Relaxed structures: Pm-3m KMgF3(100) on Cmc21 SrBi2Ta2O9(100)

2 cells of KMgF3(100) on 1 of SrBi2Ta2O9(100), with [01-1] along [001]; the film is strained by −0.9% and −1.2% in the plane and +0.8% along its normal. The learned potential PET-MAD placed the film on the substrate, for up to three pairs of terminations. DFT then relaxed up to 6 Å on each side of the interface, with the rest of the substrate held and the rest of the film rigid, and the same atoms of each slab alone.

The interface (8 Bi, 30 F, 10 K, 10 Mg, 36 O, 4 Sr and 8 Ta atoms), relaxed in r2SCAN+rVV10:
106
Lattice="5.518 0 0 0 5.5331 0 0 0 60.48" pbc="T T F"
O 1.393 0.342 7.927
O 4.155 5.213 7.927
Bi 5.297 0.95 9.036
Bi 2.537 4.596 9.024
O 2.872 0.779 10.337
O 0.115 4.758 10.337
Ta 2.834 1.353 12.138
O 4.294 2.709 12.076
O 1.533 2.82 12.082
Ta 0.074 4.178 12.137
O 1.445 0.042 12.597
O 4.205 5.49 12.598
Sr 0.034 1.392 14.214
O 2.891 1.611 14.214
O 0.132 3.922 14.214
Sr 2.792 4.141 14.214
O 1.41 0.084 15.927
O 4.169 5.449 15.927
Ta 2.833 1.373 16.316
O 4.364 2.648 16.315
O 1.605 2.885 16.315
Ta 0.073 4.16 16.316
O 2.911 1.032 18.164
O 0.152 4.501 18.164
Bi 5.305 1.216 19.159
Bi 2.546 4.317 19.159
O 1.296 0.055 20.436
O 4.055 2.712 20.371
O 1.296 2.821 20.371
O 4.055 5.478 20.436
Bi 2.546 1.55 21.647
Bi 5.305 3.983 21.647
O 0.152 1.734 22.642
O 2.911 3.799 22.642
O 1.605 0.118 24.491
Ta 0.073 1.393 24.49
Ta 2.833 4.14 24.49
O 4.364 5.415 24.491
O 4.169 2.682 24.879
O 1.41 2.851 24.879
O 0.132 1.156 26.592
Sr 2.792 1.375 26.592
Sr 0.034 4.158 26.592
O 2.891 4.378 26.592
O 4.199 2.731 28.168
O 1.44 2.799 28.172
Ta 0.095 1.429 28.665
Ta 2.857 4.104 28.669
O 1.51 0.023 28.776
O 4.274 5.505 28.776
O 0.027 2.141 30.419
O 2.788 3.408 30.421
Bi 0.667 3.83 31.715
Bi 3.441 1.769 31.879
O 1.553 2.236 32.662
O 4.332 3.456 32.656
F 2.999 0.311 34.093
F 0.213 5.518 34.183
Mg 1.431 1.55 34.59
Mg 4.218 4.237 34.57
F 0.04 2.842 34.934
F 2.797 2.956 34.9
F 1.462 1.297 36.57
K 4.178 1.539 36.627
K 1.419 4.253 36.627
F 4.191 4.498 36.563
F 0.053 2.895 38.529
F 2.812 2.899 38.535
F 0.054 0.131 38.638
F 2.814 0.13 38.647
Mg 1.435 1.496 38.578
Mg 4.192 4.299 38.574
F 1.435 1.514 40.58
K 4.194 1.514 40.58
K 1.435 4.281 40.58
F 4.194 4.281 40.58
F 0.055 0.131 42.572
F 2.814 0.131 42.572
Mg 1.435 1.514 42.572
F 0.055 2.898 42.572
F 2.814 2.898 42.572
Mg 4.194 4.281 42.572
F 1.435 1.514 44.563
K 4.194 1.514 44.563
K 1.435 4.281 44.563
F 4.194 4.281 44.563
F 0.055 0.131 46.555
F 2.814 0.131 46.555
Mg 1.435 1.514 46.555
F 0.055 2.898 46.555
F 2.814 2.898 46.555
Mg 4.194 4.281 46.555
K 4.191 1.513 48.544
K 1.432 4.28 48.544
F 1.433 1.516 48.552
F 4.192 4.282 48.552
F 0.054 0.131 50.541
F 2.813 0.133 50.542
F 0.054 2.899 50.542
F 2.813 2.898 50.541
Mg 1.433 1.515 50.556
Mg 4.192 4.282 50.556
F 1.432 1.516 52.548
K 4.194 1.517 52.485
K 1.435 4.283 52.485
F 4.191 4.282 52.548

The strained slab of Pm-3m KMgF3(100) alone (30 F, 10 K and 10 Mg atoms), relaxed in r2SCAN+rVV10:
50
Lattice="5.518 0 0 0 5.5331 0 0 0 32" pbc="T T F"
F 0.057 0.131 6.992
F 2.816 0.132 6.99
F 0.053 2.896 6.992
F 2.813 2.901 6.994
Mg 1.436 1.515 7.109
Mg 4.196 4.282 7.109
K 4.198 1.521 8.999
K 1.438 4.278 8.999
F 1.436 1.515 9.058
F 4.195 4.28 9.057
F 0.059 0.129 11.041
F 2.818 0.131 11.04
F 0.056 2.894 11.042
F 2.816 2.898 11.043
Mg 1.438 1.513 11.051
Mg 4.197 4.28 11.051
F 1.438 1.513 13.042
K 4.197 1.513 13.042
K 1.438 4.28 13.042
F 4.197 4.28 13.042
F 0.058 0.13 15.033
F 2.817 0.13 15.033
Mg 1.438 1.513 15.033
F 0.058 2.896 15.033
F 2.817 2.896 15.033
Mg 4.197 4.28 15.033
F 1.438 1.513 17.025
K 4.197 1.513 17.025
K 1.438 4.28 17.025
F 4.197 4.28 17.025
F 0.058 0.13 19.016
F 2.817 0.13 19.016
Mg 1.438 1.513 19.016
F 0.058 2.896 19.016
F 2.817 2.896 19.016
Mg 4.197 4.28 19.016
F 1.436 1.514 21.013
K 4.194 1.512 21.005
K 1.435 4.279 21.005
F 4.195 4.281 21.013
F 0.058 0.13 23.003
F 2.816 0.131 23.003
Mg 1.436 1.514 23.018
F 0.057 2.898 23.003
F 2.816 2.896 23.003
Mg 4.195 4.281 23.018
K 4.197 1.516 24.946
K 1.438 4.282 24.946
F 1.435 1.515 25.01
F 4.194 4.281 25.01

The interface (8 Bi, 30 F, 10 K, 10 Mg, 36 O, 4 Sr and 8 Ta atoms), relaxed in r2SCAN+rVV10:
106
Lattice="5.518 0 0 0 5.5331 0 0 0 60.48" pbc="T T F"
O 1.393 0.342 7.859
O 4.155 5.213 7.859
Bi 5.297 0.95 8.968
Bi 2.537 4.596 8.956
O 2.872 0.779 10.269
O 0.115 4.758 10.269
O 4.294 2.709 12.009
O 1.533 2.82 12.015
Ta 2.834 1.353 12.071
Ta 0.074 4.178 12.069
O 1.445 0.042 12.529
O 4.205 5.49 12.53
Sr 0.034 1.392 14.146
O 2.891 1.611 14.146
O 0.132 3.922 14.146
Sr 2.792 4.141 14.146
O 1.41 0.084 15.859
O 4.169 5.449 15.859
Ta 2.833 1.373 16.248
O 4.364 2.648 16.247
O 1.605 2.885 16.247
Ta 0.073 4.16 16.248
O 2.911 1.032 18.096
O 0.152 4.501 18.096
Bi 5.305 1.216 19.091
Bi 2.546 4.317 19.091
O 4.055 2.712 20.303
O 1.296 2.821 20.303
O 1.296 0.055 20.368
O 4.055 5.478 20.368
Bi 2.546 1.55 21.579
Bi 5.305 3.983 21.579
O 0.152 1.734 22.574
O 2.911 3.799 22.574
O 1.605 0.118 24.423
Ta 0.073 1.393 24.422
Ta 2.833 4.14 24.422
O 4.364 5.415 24.423
O 4.169 2.682 24.811
O 1.41 2.851 24.811
O 0.132 1.156 26.524
Sr 2.792 1.375 26.524
Sr 0.034 4.158 26.524
O 2.891 4.378 26.524
O 4.211 2.73 28.154
O 1.433 2.81 28.157
Ta 0.082 1.413 28.61
Ta 2.841 4.123 28.603
O 1.519 0.046 28.657
O 4.29 5.489 28.656
O 0.091 1.958 30.443
O 2.857 3.569 30.386
Bi 0.093 3.941 31.337
Bi 2.854 2.025 32.051
O 1.435 3.292 32.743
O 4.272 3.292 32.745
F 2.854 1.723 34.464
K 2.854 4.655 34.648
F 0.096 4.961 34.638
K 0.096 2.028 34.711
F 1.487 3.352 36.549
F 4.224 3.35 36.548
Mg 2.855 1.955 36.609
Mg 0.096 4.768 36.574
F 1.486 0.603 36.678
F 4.222 0.601 36.678
K 0.096 1.981 38.611
F 2.855 2.014 38.605
F 0.096 4.713 38.591
K 2.855 4.745 38.608
F 1.476 0.598 40.598
F 4.235 0.598 40.598
Mg 2.855 1.981 40.598
F 1.476 3.365 40.598
F 4.235 3.365 40.598
Mg 0.096 4.748 40.598
K 0.096 1.981 42.59
F 2.855 1.981 42.59
F 0.096 4.748 42.59
K 2.855 4.748 42.59
F 1.476 0.598 44.582
F 4.235 0.598 44.582
Mg 2.855 1.981 44.582
F 1.476 3.365 44.582
F 4.235 3.365 44.582
Mg 0.096 4.748 44.582
K 0.096 1.981 46.573
F 2.855 1.981 46.573
F 0.096 4.748 46.573
K 2.855 4.748 46.573
F 1.475 0.599 48.573
F 4.234 0.596 48.574
Mg 2.857 1.981 48.564
F 1.475 3.363 48.574
F 4.234 3.365 48.573
Mg 0.098 4.748 48.564
K 0.096 1.982 50.613
F 2.854 1.982 50.557
F 0.095 4.748 50.557
K 2.855 4.749 50.613
Mg 2.853 1.982 52.504
Mg 0.094 4.748 52.504
F 1.473 0.599 52.62
F 4.232 0.598 52.622
F 1.473 3.365 52.622
F 4.232 3.365 52.62

The strained slab of Pm-3m KMgF3(100) alone (30 F, 10 K and 10 Mg atoms), relaxed in r2SCAN+rVV10:
50
Lattice="5.518 0 0 0 5.5331 0 0 0 32" pbc="T T F"
F 2.857 1.996 6.992
F 0.099 4.761 6.992
K 0.1 1.993 7.058
K 2.858 4.762 7.055
F 1.477 0.612 8.998
F 4.236 0.61 8.998
Mg 2.858 1.995 8.977
F 1.479 3.379 8.999
F 4.238 3.377 8.999
Mg 0.099 4.761 8.977
K 0.099 1.994 10.996
F 2.858 1.994 10.986
F 0.099 4.762 10.986
K 2.858 4.762 10.995
F 1.479 0.611 12.985
F 4.238 0.611 12.985
Mg 2.858 1.994 12.985
F 1.479 3.378 12.985
F 4.238 3.378 12.985
Mg 0.099 4.761 12.985
K 0.099 1.994 14.977
F 2.858 1.994 14.977
F 0.099 4.761 14.977
K 2.858 4.761 14.977
F 1.479 0.611 16.968
F 4.238 0.611 16.968
Mg 2.858 1.994 16.968
F 1.479 3.378 16.968
F 4.238 3.378 16.968
Mg 0.099 4.761 16.968
K 0.099 1.994 18.96
F 2.858 1.994 18.96
F 0.099 4.761 18.96
K 2.858 4.761 18.96
F 1.478 0.612 20.959
F 4.237 0.609 20.961
Mg 2.86 1.995 20.951
F 1.478 3.376 20.961
F 4.237 3.378 20.959
Mg 0.101 4.761 20.951
F 2.857 1.995 22.944
F 0.098 4.762 22.944
K 0.099 1.995 23
K 2.858 4.762 23
Mg 2.856 1.995 24.891
Mg 0.097 4.762 24.891
F 1.476 0.612 25.007
F 4.235 0.611 25.008
F 1.476 3.378 25.008
F 4.235 3.378 25.007
